Relaxed surfaces of TiW8 (R-3)

Miller indices refer to the conventional cell with roughly a = 7.8 Å, c = 8.2 Å. A slab's termination, or an adsorbate's site, needn't be the most stable one. Unless it was free, the lattice is the bulk crystal's, which may come from another functional.

A (10-10) slab (4 Ti and 32 W atoms), relaxed in r2SCAN:
36
Lattice="7.7541 0 0 0 8.2154 0 0 0 21.4742" pbc="T T F"
Ti 0.01 8.214 7.309
W 7.749 2.778 7.445
W 2.57 3.661 7.449
W 7.75 5.443 7.443
W 2.625 0.939 7.474
W 5.196 1.81 7.461
W 5.15 4.562 7.467
W 2.569 6.39 7.461
W 5.154 7.288 7.454
W 6.457 0.924 9.606
W 1.286 1.809 9.596
Ti 3.879 2.737 9.621
W 6.465 3.654 9.623
W 1.298 4.558 9.611
W 3.875 5.487 9.615
W 6.467 6.409 9.592
W 1.289 7.297 9.614
W 3.877 8.205 9.615
W 0 0.01 11.859
W 2.588 0.919 11.861
W 5.164 1.807 11.882
W 0.002 2.729 11.859
W 2.579 3.658 11.863
W 5.166 4.561 11.851
Ti 7.752 5.478 11.853
W 2.591 6.406 11.878
W 5.175 7.292 11.868
W 6.477 0.927 14.02
W 1.308 1.825 14.013
W 3.881 2.773 14.032
W 6.481 3.654 14.008
W 1.307 4.554 14.025
W 3.882 5.438 14.029
W 6.436 6.405 14.013
W 1.252 7.276 14
Ti 3.867 0.002 14.166

A (10-10) slab with H2O added as an adsorbate (2 H, 1 O, 4 Ti and 32 W atoms), relaxed in r2SCAN with the first 18 atoms held:
39
Lattice="7.7541 0 0 0 8.2154 0 0 0 21.4742" pbc="T T F"
Ti 0.01 8.214 6.059
W 2.625 0.939 6.224
W 5.196 1.81 6.211
W 7.749 2.778 6.195
W 2.57 3.661 6.199
W 5.15 4.562 6.217
W 7.75 5.443 6.193
W 2.569 6.39 6.211
W 5.154 7.288 6.204
W 1.286 1.809 8.346
W 6.467 6.409 8.342
W 6.457 0.924 8.356
Ti 3.879 2.737 8.371
W 6.465 3.654 8.373
W 1.298 4.558 8.361
W 3.875 5.487 8.365
W 1.289 7.297 8.364
W 3.877 8.205 8.365
W 0 0.009 10.606
W 2.588 0.919 10.609
W 5.16 1.799 10.634
W 0.002 2.731 10.607
W 2.576 3.659 10.606
W 5.167 4.561 10.595
Ti 7.751 5.477 10.6
W 2.595 6.413 10.632
W 5.173 7.292 10.618
W 1.241 7.274 12.743
W 6.487 0.93 12.762
W 1.311 1.827 12.758
W 3.874 2.78 12.768
W 6.477 3.65 12.76
W 1.308 4.555 12.777
W 3.889 5.431 12.771
W 6.435 6.403 12.757
Ti 3.861 0 13.055
O 3.902 8.21 15.231
H 3.74 0.896 15.544
H 4.809 7.977 15.481

A (10-10) slab with NH3 added as an adsorbate (3 H, 1 N, 4 Ti and 32 W atoms), relaxed in r2SCAN with the first 18 atoms held:
40
Lattice="7.7541 0 0 0 8.2154 0 0 0 21.4742" pbc="T T F"
Ti 0.01 8.214 6.059
W 2.625 0.939 6.224
W 5.196 1.81 6.211
W 7.749 2.778 6.195
W 2.57 3.661 6.199
W 5.15 4.562 6.217
W 7.75 5.443 6.193
W 2.569 6.39 6.211
W 5.154 7.288 6.204
W 1.286 1.809 8.346
W 6.467 6.409 8.342
W 6.457 0.924 8.356
Ti 3.879 2.737 8.371
W 6.465 3.654 8.373
W 1.298 4.558 8.361
W 3.875 5.487 8.365
W 1.289 7.297 8.364
W 3.877 8.205 8.365
W 7.753 0.01 10.603
W 2.589 0.919 10.608
W 5.158 1.798 10.636
W 0.003 2.73 10.608
W 2.577 3.659 10.606
W 5.167 4.559 10.593
Ti 7.75 5.477 10.602
W 2.595 6.413 10.632
W 5.174 7.292 10.617
W 1.237 7.274 12.738
W 6.489 0.93 12.764
W 1.312 1.827 12.754
W 3.874 2.782 12.772
W 6.476 3.651 12.761
W 1.306 4.556 12.782
W 3.888 5.43 12.769
W 6.43 6.403 12.757
Ti 3.865 0.003 13.084
N 3.847 0.013 15.316
H 4.295 0.858 15.658
H 4.35 7.428 15.684
H 2.897 8.209 15.672

A (10-10) slab with NH3 added as an adsorbate (3 H, 1 N, 4 Ti and 32 W atoms), relaxed in r2SCAN with the first 18 atoms held:
40
Lattice="7.7541 0 0 0 8.2154 0 0 0 21.4742" pbc="T T F"
Ti 0.01 8.214 6.059
W 2.625 0.939 6.224
W 5.196 1.81 6.211
W 7.749 2.778 6.195
W 2.57 3.661 6.199
W 5.15 4.562 6.217
W 7.75 5.443 6.193
W 2.569 6.39 6.211
W 5.154 7.288 6.204
W 1.286 1.809 8.346
W 6.467 6.409 8.342
W 6.457 0.924 8.356
Ti 3.879 2.737 8.371
W 6.465 3.654 8.373
W 1.298 4.558 8.361
W 3.875 5.487 8.365
W 1.289 7.297 8.364
W 3.877 8.205 8.365
W 0.001 0.007 10.604
W 2.6 0.933 10.618
W 5.165 1.805 10.63
W 0 2.729 10.598
W 2.573 3.659 10.605
W 5.156 4.547 10.605
Ti 7.748 5.481 10.598
W 2.591 6.408 10.622
W 5.177 7.291 10.613
W 6.501 3.648 12.737
W 6.482 0.918 12.763
W 1.298 1.825 12.751
W 1.303 4.555 12.762
W 3.875 5.441 12.758
W 6.429 6.403 12.77
W 1.253 7.281 12.75
W 3.886 2.764 12.92
Ti 3.874 8.206 12.891
N 3.935 2.787 15.203
H 4.527 3.556 15.504
H 4.313 1.932 15.595
H 3.001 2.937 15.571

A (2-1-13) slab (4 Ti and 32 W atoms), relaxed in r2SCAN:
36
Lattice="5.248 0 0 -0.4805 12.1475 0 0 0 21.4744" pbc="T T F"
Ti 4.27 2.027 7.331
W 2.388 6.072 7.444
W 0.023 7.424 7.444
W 0.471 10.114 7.448
W 1.449 0.665 7.459
W 1.846 3.384 7.467
W 4.767 4.772 7.487
W 2.871 8.748 7.465
W 3.31 11.432 7.455
W 5.231 0.009 9.583
W 2.857 1.347 9.607
W 0.47 2.702 9.614
W 3.33 4.033 9.603
W 0.956 5.406 9.632
Ti 3.805 6.745 9.63
W 1.412 8.086 9.619
W 4.291 9.445 9.616
W 1.897 10.787 9.601
W 1.409 0.659 11.843
Ti 3.327 11.468 11.845
W 4.283 2.032 11.871
W 1.895 3.363 11.86
W 4.756 4.718 11.867
W 2.382 6.056 11.891
W -0.012 7.425 11.873
W 2.842 8.768 11.859
W 0.473 10.126 11.855
W 2.846 1.293 13.988
W 0.519 2.681 14.008
W 0.916 5.4 14.016
W 3.822 6.78 14.02
W 1.414 8.099 14.026
W 4.262 9.464 14.009
W 1.861 10.789 14.03
W 4.744 12.14 14.03
Ti 3.343 4.038 14.143

A (2-1-13) slab with H2O added as an adsorbate (2 H, 1 O, 8 Ti and 64 W atoms), relaxed in r2SCAN with the first 36 atoms held:
75
Lattice="10.4959 0 0 -0.4805 12.1475 0 0 0 21.4744" pbc="T T F"
Ti 4.27 2.027 6.081
Ti 9.518 2.027 6.081
W 1.449 0.665 6.209
W 6.697 0.665 6.209
W 1.846 3.384 6.217
W 7.094 3.384 6.217
W 4.767 4.772 6.237
W 10.015 4.772 6.237
W 2.388 6.072 6.194
W 7.636 6.072 6.194
W 0.023 7.424 6.194
W 5.271 7.424 6.194
W 2.871 8.748 6.215
W 8.118 8.748 6.215
W 0.471 10.114 6.198
W 5.719 10.114 6.198
W 3.31 11.432 6.205
W 8.558 11.432 6.205
W 5.231 0.009 8.333
W 10.479 0.009 8.333
W 2.857 1.347 8.357
W 8.105 1.347 8.357
W 0.47 2.702 8.364
W 5.718 2.702 8.364
W 3.33 4.033 8.353
W 8.578 4.033 8.353
W 0.956 5.406 8.382
W 6.204 5.406 8.382
Ti 3.805 6.745 8.38
Ti 9.053 6.745 8.38
W 1.412 8.086 8.369
W 6.66 8.086 8.369
W 4.291 9.445 8.366
W 9.539 9.445 8.366
W 1.897 10.787 8.351
W 7.145 10.787 8.351
W 1.41 0.657 10.591
W 6.658 0.657 10.589
W 4.286 2.031 10.621
W 9.529 2.04 10.624
W 1.897 3.361 10.607
W 7.145 3.363 10.611
W 4.755 4.718 10.616
W 10.001 4.718 10.619
W 7.633 6.047 10.645
W 2.381 6.055 10.64
W -0.015 7.426 10.621
W 5.235 7.426 10.621
W 2.84 8.768 10.608
W 8.088 8.768 10.607
W 0.471 10.127 10.604
W 5.719 10.126 10.605
Ti 3.329 11.467 10.594
Ti 8.577 11.469 10.593
W 2.851 1.29 12.741
W 8.089 1.284 12.725
W 0.535 2.679 12.745
W 5.766 2.677 12.747
W 0.918 5.401 12.753
W 6.149 5.402 12.758
W 3.817 6.785 12.771
W 9.073 6.791 12.763
W 1.413 8.1 12.778
W 6.66 8.099 12.775
W 4.26 9.463 12.76
W 9.51 9.467 12.759
W 1.865 10.792 12.78
W 7.111 10.789 12.782
W 4.747 12.136 12.786
W 9.993 12.142 12.786
Ti 3.341 4.036 12.902
Ti 8.586 4.04 13.041
O 8.618 4.018 15.21
H 9.53 3.946 15.524
H 8.128 3.26 15.555

A (2-1-13) slab with NH3 added as an adsorbate (3 H, 1 N, 8 Ti and 64 W atoms), relaxed in r2SCAN with the first 36 atoms held:
76
Lattice="10.4959 0 0 -0.4805 12.1475 0 0 0 21.4744" pbc="T T F"
Ti 4.27 2.027 6.081
Ti 9.518 2.027 6.081
W 1.449 0.665 6.209
W 6.697 0.665 6.209
W 1.846 3.384 6.217
W 7.094 3.384 6.217
W 4.767 4.772 6.237
W 10.015 4.772 6.237
W 2.388 6.072 6.194
W 7.636 6.072 6.194
W 0.023 7.424 6.194
W 5.271 7.424 6.194
W 2.871 8.748 6.215
W 8.118 8.748 6.215
W 0.471 10.114 6.198
W 5.719 10.114 6.198
W 3.31 11.432 6.205
W 8.558 11.432 6.205
W 5.231 0.009 8.333
W 10.479 0.009 8.333
W 2.857 1.347 8.357
W 8.105 1.347 8.357
W 0.47 2.702 8.364
W 5.718 2.702 8.364
W 3.33 4.033 8.353
W 8.578 4.033 8.353
W 0.956 5.406 8.382
W 6.204 5.406 8.382
Ti 3.805 6.745 8.38
Ti 9.053 6.745 8.38
W 1.412 8.086 8.369
W 6.66 8.086 8.369
W 4.291 9.445 8.366
W 9.539 9.445 8.366
W 1.897 10.787 8.351
W 7.145 10.787 8.351
W 1.411 0.656 10.588
W 6.659 0.657 10.591
W 4.28 2.04 10.627
W 9.535 2.032 10.622
W 1.897 3.363 10.61
W 7.144 3.36 10.607
W 4.754 4.718 10.618
W 10.002 4.719 10.614
W 2.385 6.047 10.645
W 7.627 6.055 10.641
W -0.014 7.426 10.621
W 5.233 7.427 10.619
W 2.84 8.768 10.607
W 8.088 8.768 10.608
W 0.471 10.125 10.605
W 5.72 10.128 10.604
Ti 3.33 11.469 10.593
Ti 8.577 11.467 10.594
W 2.842 1.28 12.726
W 8.1 1.29 12.741
W 0.519 2.68 12.744
W 5.784 2.678 12.747
W 0.899 5.403 12.754
W 6.163 5.4 12.751
W 3.823 6.794 12.76
W 9.063 6.786 12.774
W 1.411 8.098 12.779
W 6.659 8.1 12.778
W 4.261 9.468 12.762
W 9.507 9.461 12.76
W 1.863 10.787 12.783
W 7.112 10.792 12.781
W 4.747 12.14 12.787
W 9.994 12.136 12.785
Ti 8.589 4.038 12.9
Ti 3.342 4.037 13.07
N 3.349 4.018 15.301
H 3.716 3.134 15.641
H 2.409 4.127 15.668
H 3.929 4.762 15.676

A (2-1-13) slab with NH3 added as an adsorbate (3 H, 1 N, 8 Ti and 64 W atoms), relaxed in r2SCAN with the first 36 atoms held:
76
Lattice="10.4959 0 0 -0.4805 12.1475 0 0 0 21.4744" pbc="T T F"
Ti 4.27 2.027 6.081
Ti 9.518 2.027 6.081
W 1.449 0.665 6.209
W 6.697 0.665 6.209
W 1.846 3.384 6.217
W 7.094 3.384 6.217
W 4.767 4.772 6.237
W 10.015 4.772 6.237
W 2.388 6.072 6.194
W 7.636 6.072 6.194
W 0.023 7.424 6.194
W 5.271 7.424 6.194
W 2.871 8.748 6.215
W 8.118 8.748 6.215
W 0.471 10.114 6.198
W 5.719 10.114 6.198
W 3.31 11.432 6.205
W 8.558 11.432 6.205
W 5.231 0.009 8.333
W 10.479 0.009 8.333
W 2.857 1.347 8.357
W 8.105 1.347 8.357
W 0.47 2.702 8.364
W 5.718 2.702 8.364
W 3.33 4.033 8.353
W 8.578 4.033 8.353
W 0.956 5.406 8.382
W 6.204 5.406 8.382
Ti 3.805 6.745 8.38
Ti 9.053 6.745 8.38
W 1.412 8.086 8.369
W 6.66 8.086 8.369
W 4.291 9.445 8.366
W 9.539 9.445 8.366
W 1.897 10.787 8.351
W 7.145 10.787 8.351
W 1.411 0.658 10.592
W 6.658 0.659 10.592
W 4.286 2.034 10.62
W 9.531 2.031 10.62
W 1.894 3.361 10.607
W 7.142 3.362 10.607
W 4.749 4.733 10.624
W 10.003 4.717 10.616
W 2.38 6.056 10.643
W 7.632 6.055 10.635
W -0.014 7.425 10.618
W 5.238 7.428 10.619
W 2.849 8.752 10.615
W 8.09 8.769 10.607
W 0.473 10.128 10.604
W 5.72 10.127 10.601
Ti 3.327 11.466 10.592
Ti 8.576 11.468 10.594
W 2.852 1.291 12.739
W 8.097 1.293 12.738
W 6.182 5.4 12.748
W 4.268 9.468 12.744
W 0.523 2.678 12.758
W 5.772 2.688 12.759
W 0.91 5.397 12.758
W 9.068 6.782 12.771
W 1.394 8.097 12.763
W 6.665 8.101 12.762
W 9.511 9.47 12.763
W 1.865 10.789 12.785
W 7.112 10.793 12.782
W 4.744 12.143 12.782
W 9.994 12.14 12.782
Ti 3.334 4.023 12.869
Ti 8.592 4.031 12.896
W 3.809 6.781 12.907
N 3.821 6.713 15.196
H 4.336 5.913 15.552
H 2.877 6.675 15.566
H 4.272 7.55 15.552
